Relaxed structures: F-43m CdTe(110) on F-43m AlAs(110)

3 cells of CdTe(110) on 4 of AlAs(110), with [1-1-2] along [1-10]; the film is strained by +0.3% and +0.3% in the plane and −0.1% along its normal. The learned potential PET-MAD placed the film on the substrate, for up to three pairs of terminations. DFT then relaxed up to 6 Å on each side of the interface, with the rest of the substrate held and the rest of the film rigid, and the same atoms of each slab alone.

The interface (36 Al, 36 As, 30 Cd and 30 Te atoms), relaxed in r2SCAN+rVV10:
132
Lattice="8.0146 0 0 0 11.3344 0 0 0 53.76" pbc="T T F"
As 2 4.08 7.205
As 6.007 4.08 7.205
As 2 9.747 7.205
As 6.007 9.747 7.205
Al 4.004 5.238 7.884
Al 8.011 5.238 7.884
Al 4.004 10.906 7.884
Al 8.011 10.906 7.884
Al 2.004 2.849 9.327
Al 6.012 2.849 9.327
Al 2.004 8.516 9.327
Al 6.012 8.516 9.327
As -0.001 1.425 9.44
As 4.007 1.425 9.44
As -0.001 7.093 9.44
As 4.007 7.093 9.44
As 2.005 4.222 11.403
As 6.012 4.222 11.403
Al 0.002 5.653 11.443
Al 4.009 5.653 11.443
As 2.005 9.889 11.403
As 6.012 9.889 11.403
Al 0.002 11.32 11.443
Al 4.009 11.32 11.443
As 0 1.417 13.426
As 4.007 1.417 13.426
Al 2.004 2.834 13.426
Al 6.011 2.834 13.426
As 0 7.084 13.426
As 4.007 7.084 13.426
Al 2.004 8.501 13.426
Al 6.011 8.501 13.426
Al 0 0 15.429
Al 4.007 0 15.429
As 2.004 4.25 15.429
As 6.011 4.25 15.429
Al 0 5.667 15.429
Al 4.007 5.667 15.429
As 2.004 9.918 15.429
As 6.011 9.918 15.429
As 0 1.417 17.433
As 4.007 1.417 17.433
Al 2.004 2.834 17.433
Al 6.011 2.834 17.433
As 0 7.084 17.433
As 4.007 7.084 17.433
Al 2.004 8.501 17.433
Al 6.011 8.501 17.433
As 2.012 4.268 19.402
Al 0.009 5.677 19.414
As 5.98 9.894 19.426
Al 3.993 11.319 19.407
Al 7.986 11.299 19.435
As 6.025 4.254 19.461
Al 4.022 5.688 19.481
As 1.993 9.898 19.453
As 3.994 1.435 21.348
Al 1.921 2.732 21.302
As 0.015 7.161 21.407
Al 5.993 8.494 21.438
As 7.944 1.349 21.451
Al 5.977 2.858 21.501
Al 2.075 8.543 21.511
As 4.011 7.047 21.574
Al 7.86 5.276 22.864
As 1.858 4.058 23.305
As 6.129 10.085 23.308
Al 4.055 0.16 23.429
Al 0.206 0.046 23.542
Al 3.872 5.444 23.485
As 2.155 9.937 23.52
As 5.914 4.09 23.653
Te 5.909 8.39 25.269
Cd 4.914 1.634 25.368
Cd 0.615 4.038 25.721
Cd 3.066 8.741 25.66
Te 7.899 1.3 25.863
Te 2.993 5.921 25.974
Te 7.303 5.618 27.798
Cd 7.145 8.56 27.873
Cd 1.779 0.967 27.974
Cd 4.631 4.901 28.02
Te 1.784 9.513 28.02
Te 4.332 2.092 28.076
Cd 5.799 0.981 30.245
Te 0.449 1.927 30.243
Cd 0.456 4.759 30.245
Te 3.121 5.705 30.243
Cd 3.127 8.537 30.245
Te 5.792 9.484 30.243
Te 4.457 1.927 32.549
Te 7.128 5.705 32.549
Te 1.785 9.484 32.549
Cd 1.791 0.981 32.551
Cd 4.463 4.759 32.551
Cd 7.135 8.537 32.551
Cd 5.799 0.981 34.856
Te 0.449 1.927 34.855
Cd 0.456 4.759 34.856
Te 3.121 5.705 34.855
Cd 3.127 8.537 34.856
Te 5.792 9.484 34.855
Cd 1.791 0.981 37.162
Te 4.457 1.927 37.16
Cd 4.463 4.759 37.162
Te 7.128 5.705 37.16
Cd 7.135 8.537 37.162
Te 1.785 9.484 37.16
Cd 5.799 0.981 39.467
Te 0.449 1.927 39.466
Cd 0.456 4.759 39.467
Te 3.121 5.705 39.466
Cd 3.127 8.537 39.467
Te 5.792 9.484 39.466
Cd 1.791 0.981 41.773
Te 4.457 1.927 41.771
Cd 4.463 4.759 41.773
Te 7.128 5.705 41.771
Cd 7.135 8.537 41.773
Te 1.785 9.484 41.771
Te 0.409 1.956 44.032
Te 3.08 5.734 44.032
Te 5.752 9.512 44.032
Cd 5.747 1.018 44.154
Cd 0.404 4.796 44.154
Cd 3.076 8.574 44.154
Cd 2.182 0.707 45.764
Cd 4.853 4.486 45.764
Cd 7.525 8.264 45.764
Te 4.583 1.842 46.569
Te 7.255 5.62 46.569
Te 1.912 9.398 46.569

The strained slab of F-43m CdTe(110) alone (30 Cd and 30 Te atoms), relaxed in r2SCAN+rVV10:
60
Lattice="8.0146 0 0 0 11.3344 0 0 0 34.56" pbc="T T F"
Te 0.543 1.802 6.719
Te 3.214 5.581 6.719
Te 5.886 9.359 6.719
Cd 6.156 0.668 7.524
Cd 0.813 4.446 7.524
Cd 3.485 8.224 7.524
Cd 1.707 0.978 9.133
Cd 4.379 4.756 9.133
Cd 7.05 8.534 9.133
Te 4.384 1.916 9.257
Te 7.055 5.694 9.257
Te 1.712 9.473 9.257
Cd 5.766 0.942 11.517
Te 0.417 1.888 11.515
Cd 0.423 4.72 11.517
Te 3.088 5.666 11.515
Cd 3.095 8.498 11.517
Te 5.76 9.445 11.515
Cd 1.759 0.942 13.823
Te 4.424 1.888 13.821
Cd 4.43 4.72 13.823
Te 7.096 5.666 13.821
Cd 7.102 8.498 13.823
Te 1.752 9.445 13.821
Cd 5.766 0.942 16.128
Te 0.417 1.888 16.127
Cd 0.423 4.72 16.128
Te 3.088 5.666 16.127
Cd 3.095 8.498 16.128
Te 5.76 9.445 16.127
Cd 1.759 0.942 18.434
Te 4.424 1.888 18.432
Cd 4.43 4.72 18.434
Te 7.096 5.666 18.432
Cd 7.102 8.498 18.434
Te 1.752 9.445 18.432
Cd 5.766 0.942 20.74
Te 0.417 1.888 20.738
Cd 0.423 4.72 20.74
Te 3.088 5.666 20.738
Cd 3.095 8.498 20.74
Te 5.76 9.445 20.738
Cd 1.759 0.942 23.045
Te 4.424 1.888 23.043
Cd 4.43 4.72 23.045
Te 7.096 5.666 23.043
Cd 7.102 8.498 23.045
Te 1.752 9.445 23.043
Te 0.376 1.917 25.305
Te 3.048 5.695 25.305
Te 5.719 9.473 25.305
Cd 5.715 0.979 25.426
Cd 0.371 4.757 25.426
Cd 3.043 8.535 25.426
Cd 2.149 0.668 27.037
Cd 4.821 4.446 27.037
Cd 7.492 8.225 27.037
Te 4.551 1.803 27.841
Te 7.222 5.581 27.841
Te 1.879 9.359 27.841
